Relaxed point defects in RbI2 (P4/mmm)

Each is one defect in a periodic cell, named by the atoms that it adds and removes. Nearby atoms may have rearranged, and its site needn't be the most stable one. Unless it was free, the lattice is the bulk crystal's, which may come from another functional.

One interstitial H atom (HI32Rb16, atomic moments summing to 0.7 μB), loosely relaxed in r2SCAN+rVV10:
49
Lattice="9.1018 9.1018 0 -9.1018 9.1018 0 0 0 13.7235" pbc="T T T"
I -0.019 4.528 0
I 4.525 13.628 0.002
Rb -2.303 6.799 2.147
Rb 2.261 6.802 2.145
Rb -6.825 11.345 2.116
Rb 6.78 11.348 2.116
Rb -2.313 15.881 2.129
Rb 2.271 15.885 2.132
Rb -2.288 11.349 2.151
Rb 2.248 11.349 2.155
I -0.02 18.178 3.556
I -0.024 4.507 3.931
I -4.57 9.071 3.932
I -0.029 9.061 3.926
I 4.524 9.074 3.932
I -4.583 13.614 3.933
I -0.029 13.63 3.925
I 4.532 13.611 3.936
I -0.049 0.529 6.866
H -0.035 2.181 6.866
I -0.014 4.598 6.863
I -4.557 9.069 6.86
I -0.016 9.064 6.855
I 4.522 9.071 6.858
I -4.577 13.615 6.86
I 4.542 13.618 6.863
I -0.018 13.66 6.855
I -0.02 4.51 9.796
I -4.563 9.072 9.788
I -0.019 9.061 9.784
I 4.539 9.073 9.787
I -4.572 13.616 9.788
I -0.014 13.628 9.784
I 4.542 13.62 9.791
I 9.083 9.083 10.172
Rb -2.297 6.804 11.576
Rb 2.266 6.804 11.573
Rb 2.25 11.349 11.56
Rb -6.818 11.352 11.606
Rb -2.282 11.351 11.559
Rb 6.781 11.351 11.611
Rb -2.308 15.882 11.586
Rb 2.275 15.888 11.586
I -4.552 9.073 13.721
I -0.017 9.07 13.722
I 4.514 9.077 13.721
I -4.565 13.631 13.721
I -0.015 13.599 13.718
I -0.013 18.137 13.72
